Relaxed structures: P-3m1 MgO2H2(0001) on C2/m Ga4GeO8(20-1)

3 cells of MgO2H2(0001) on 1 of Ga4GeO8(20-1), with [11-20] along [010]; the film is strained by −3.6% and −4.8% in the plane and +1.7% along its normal. The learned potential PET-MAD placed the film on the substrate, for up to three pairs of terminations. DFT then relaxed up to 6 Å on each side of the interface, with the rest of the substrate held and the rest of the film rigid, and the same atoms of each slab alone.

The interface (12 Ga, 3 Ge, 24 H, 12 Mg and 48 O atoms), relaxed in r2SCAN+rVV10:
99
Lattice="3.0071 0 0 -1.5036 7.7177 0 0 0 51.84" pbc="T T F"
O -0.001 1.101 6.688
Ga 1.504 0.914 7.566
O -0.003 7.093 8.717
O 1.503 2.364 8.921
O 1.502 4.853 9.041
Ga -0.002 3.654 9.143
Ge 1.501 6.587 9.779
O -0.002 0.536 10.604
Ga 1.501 1.663 10.865
O -0.002 6.036 10.942
O 0 3.112 11.009
Ga 0 4.625 12.118
O 1.504 1.536 12.807
O 1.504 4.574 13.139
Ga 0 1.448 13.832
O 1.504 7.622 14.843
O 0 2.938 14.97
Ga 1.504 4.31 15.065
O 0 5.459 15.383
Ge 0 7.182 16.007
O 1.504 1.186 16.63
Ga 0 2.336 16.949
O 1.504 3.707 17.043
O 1.504 6.741 17.171
Ga 1.504 5.198 18.181
O 0 2.072 18.874
O 0 5.11 19.207
Ga 1.503 1.998 19.89
O 1.5 3.514 21.011
O 1.5 0.589 21.068
Ga -0.005 4.963 21.14
O 1.499 6.088 21.416
Ge -0.005 0.044 22.228
Ga 1.499 2.973 22.877
O -0.005 1.778 22.964
O -0.005 4.268 23.101
O -0.006 7.254 23.294
Ga -0.01 5.717 24.425
O 1.493 5.545 25.323
H 2.061 1.611 27.067
H 0.714 4.375 27.125
H -1.098 6.564 27.11
O 2.067 1.64 28.02
O -0.951 6.768 28.034
O 0.561 4.23 28.057
Mg 0.566 2.494 29.072
Mg -0.94 5.067 29.14
Mg 0.553 7.625 29.068
O 0.557 0.766 30.148
O 2.073 3.33 30.175
O 0.56 5.925 30.211
H 0.573 0.765 31.106
H 2.109 3.318 31.133
H 0.496 5.954 31.167
H 2.068 1.607 31.78
H 0.602 4.206 31.78
H -1.002 6.763 31.781
O 2.063 1.626 32.739
O 0.559 4.198 32.739
O -0.944 6.771 32.739
Mg 0.56 2.478 33.809
Mg -0.944 5.051 33.809
Mg 0.56 7.623 33.809
O 0.559 0.758 34.879
O 2.062 3.33 34.879
O 0.559 5.903 34.879
H 0.562 0.769 35.841
H 2.066 3.341 35.841
H 0.562 5.914 35.841
H 2.066 1.617 36.426
H 0.563 4.189 36.426
H -0.941 6.762 36.426
O 2.063 1.626 37.388
O 0.559 4.198 37.388
O -0.944 6.771 37.388
Mg 0.56 2.478 38.459
Mg -0.944 5.051 38.459
Mg 0.56 7.623 38.459
O 0.559 0.758 39.528
O 2.062 3.33 39.528
O 0.559 5.903 39.528
H 0.562 0.769 40.491
H 2.066 3.341 40.491
H 0.562 5.914 40.491
H 2.065 1.615 41.12
H 0.562 4.188 41.12
H -0.942 6.761 41.12
O 2.064 1.626 42.078
O 0.56 4.199 42.078
O -0.943 6.771 42.078
Mg 0.56 2.477 43.155
Mg -0.944 5.05 43.155
Mg 0.56 7.622 43.155
O 0.559 0.755 44.212
O 2.063 3.328 44.212
O 0.559 5.9 44.212
H 0.568 0.774 45.165
H 2.071 3.347 45.165
H 0.568 5.92 45.165

The strained slab of P-3m1 MgO2H2(0001) alone (24 H, 12 Mg and 24 O atoms), relaxed in r2SCAN+rVV10:
60
Lattice="3.0071 0 0 -1.5036 7.7177 0 0 0 32" pbc="T T F"
H 2.063 1.603 6.959
H 0.56 4.176 6.959
H -0.944 6.749 6.959
O 2.059 1.627 7.912
O 0.556 4.199 7.912
O -0.948 6.772 7.912
Mg 0.556 2.477 8.976
Mg -0.948 5.049 8.976
Mg 0.556 7.622 8.976
O 0.556 0.756 10.049
O 2.059 3.328 10.049
O 0.556 5.901 10.049
H 0.557 0.764 11.008
H 2.061 3.337 11.008
H 0.557 5.909 11.008
H 2.061 1.612 11.645
H 0.557 4.185 11.645
H -0.947 6.757 11.645
O 2.059 1.619 12.604
O 0.556 4.191 12.604
O -0.948 6.764 12.604
Mg 0.556 2.471 13.675
Mg -0.947 5.044 13.675
Mg 0.556 7.616 13.675
O 0.555 0.751 14.744
O 2.059 3.324 14.744
O 0.555 5.896 14.744
H 0.558 0.762 15.707
H 2.062 3.334 15.707
H 0.558 5.907 15.707
H 2.063 1.61 16.291
H 0.559 4.183 16.291
H -0.944 6.755 16.291
O 2.059 1.619 17.254
O 0.556 4.191 17.254
O -0.948 6.764 17.254
Mg 0.556 2.471 18.325
Mg -0.947 5.044 18.325
Mg 0.556 7.616 18.325
O 0.555 0.751 19.394
O 2.059 3.324 19.394
O 0.555 5.896 19.394
H 0.558 0.762 20.357
H 2.062 3.334 20.357
H 0.558 5.907 20.357
H 2.062 1.609 20.986
H 0.558 4.181 20.986
H -0.945 6.754 20.986
O 2.06 1.619 21.943
O 0.557 4.192 21.943
O -0.947 6.764 21.943
Mg 0.556 2.47 23.021
Mg -0.947 5.043 23.021
Mg 0.556 7.615 23.021
O 0.556 0.748 24.077
O 2.059 3.321 24.077
O 0.556 5.894 24.077
H 0.564 0.768 25.03
H 2.068 3.34 25.03
H 0.564 5.913 25.03
